Relaxed structures from a DFT study of one Ta atom on free-standing monolayer 1H-WSe2 with one W vacancy

They can include metastable forms and reference structures, such as a clean host or a free molecule. Learned potentials proposed many of the starting structures, and made any amorphous part.

A slab (Se54TaW26, net moment 3 μB), relaxed in r2SCAN+rVV10:
81
Lattice="14.8463 8.5715 0 -14.8463 8.5715 0 0 0 17" pbc="T T F"
Se -0.002 1.942 6.81
Se 3.303 1.906 6.832
Se -4.95 4.765 6.832
Se -1.653 4.769 6.835
Se 1.651 4.767 6.837
Se 4.947 4.765 6.833
Se 8.245 4.76 6.835
Se -9.89 7.619 6.835
Se -6.594 7.616 6.831
Se -3.301 7.621 6.831
Se -0.001 7.625 6.833
Se 3.3 7.622 6.831
Se 6.592 7.616 6.832
Se 9.885 7.618 6.832
Se -8.25 10.474 6.835
Se -4.952 10.475 6.834
Se -1.649 10.476 6.834
Se 1.648 10.475 6.833
Se 4.949 10.475 6.835
Se 8.249 10.475 6.836
Se 11.542 10.476 6.834
Se -3.315 13.321 6.824
Se -0.002 13.339 6.843
Se 3.313 13.322 6.825
Se 6.6 13.331 6.835
Se -1.678 16.172 6.824
Se 1.676 16.171 6.822
Ta 0 0.02 8.5
W -4.948 2.863 8.5
W -1.659 2.864 8.5
W 1.659 2.86 8.5
W 4.947 2.862 8.5
W -6.598 5.714 8.5
W -3.302 5.72 8.5
W -0.002 5.724 8.5
W 3.3 5.722 8.5
W 6.595 5.713 8.5
W -11.533 8.578 8.5
W -8.238 8.565 8.5
W -4.949 8.571 8.5
W -1.655 8.572 8.5
W 1.652 8.571 8.5
W 4.947 8.572 8.5
W 8.237 8.565 8.5
W 11.526 8.573 8.5
W -6.603 11.426 8.5
W -3.302 11.427 8.5
W 0.001 11.429 8.5
W 3.298 11.427 8.5
W 6.6 11.426 8.5
W -4.949 14.284 8.5
W -1.684 14.261 8.5
W 1.681 14.263 8.5
W 4.949 14.282 8.5
Se -0.002 1.942 10.19
Se 3.303 1.906 10.168
Se -8.246 4.76 10.166
Se -4.949 4.765 10.168
Se -1.653 4.769 10.165
Se 1.651 4.767 10.163
Se 4.947 4.765 10.168
Se 8.245 4.76 10.165
Se -9.89 7.619 10.166
Se -6.594 7.616 10.169
Se -3.302 7.621 10.168
Se -0.001 7.624 10.167
Se 3.3 7.622 10.169
Se 6.592 7.616 10.169
Se 9.886 7.618 10.169
Se -8.25 10.474 10.165
Se -4.952 10.475 10.166
Se -1.649 10.476 10.166
Se 1.648 10.475 10.167
Se 4.95 10.475 10.166
Se 8.249 10.475 10.165
Se 11.542 10.476 10.166
Se -3.315 13.321 10.177
Se -0.002 13.339 10.157
Se 3.313 13.322 10.176
Se -1.678 16.172 10.177
Se 1.676 16.171 10.178
